Relaxed point defects in Cu2GeTe2Se (Imm2)

Each is one defect in a periodic cell, named by the atoms that it adds and removes. Nearby atoms may have rearranged, and its site needn't be the most stable one. Unless it was free, the lattice is the bulk crystal's, which may come from another functional.

One Te vacancy (Cu16Ge8Se8Te15), relaxed in r2SCAN+rVV10:
47
Lattice="8.4423 0 -5.6644 -16.8847 0 0 0 12.3604 0" pbc="T T T"
Cu -4.225 8.139 -5.662
Cu 4.225 8.139 -5.662
Cu -4.247 4.23 -5.631
Cu 4.247 4.23 -5.631
Cu -8.442 8.149 -5.638
Cu 0 8.143 -5.638
Ge -4.125 12.314 -5.555
Ge 4.125 12.314 -5.555
Ge -8.442 12.355 -5.583
Cu 0 4.688 -5.349
Te -2.13 4.022 -4.257
Te 2.13 4.022 -4.257
Te -6.379 4.057 -4.279
Te 6.379 4.057 -4.279
Te -6.328 8.277 -4.267
Te -2.118 8.29 -4.269
Te 2.118 8.29 -4.269
Te 6.328 8.277 -4.267
Se -10.579 12.259 -4.199
Se -6.306 12.259 -4.199
Se -2.015 12.336 -4.213
Se 2.015 12.336 -4.213
Cu -10.904 1.91 -3.111
Cu -5.981 1.91 -3.111
Cu -2.139 1.896 -2.805
Cu 2.139 1.896 -2.805
Ge -10.582 6.164 -2.757
Ge -6.303 6.164 -2.757
Ge -2.111 6.159 -2.76
Ge 2.111 6.159 -2.76
Cu -10.509 10.339 -2.765
Cu -6.375 10.339 -2.765
Cu -2.1 10.389 -2.829
Cu 2.1 10.389 -2.829
Te 0 2.096 -1.46
Te -12.663 10.234 -1.454
Te -4.222 10.234 -1.454
Te -12.649 2.096 -1.372
Te -4.236 2.096 -1.372
Se -8.442 6.225 -1.407
Se 0 6.208 -1.367
Te 0 10.239 -1.431
Se -12.674 6.165 -1.345
Se -4.211 6.165 -1.345
Te -8.442 10.333 -1.32
Ge -8.442 0.408 -0.222
Cu 0 4.223 -0.074
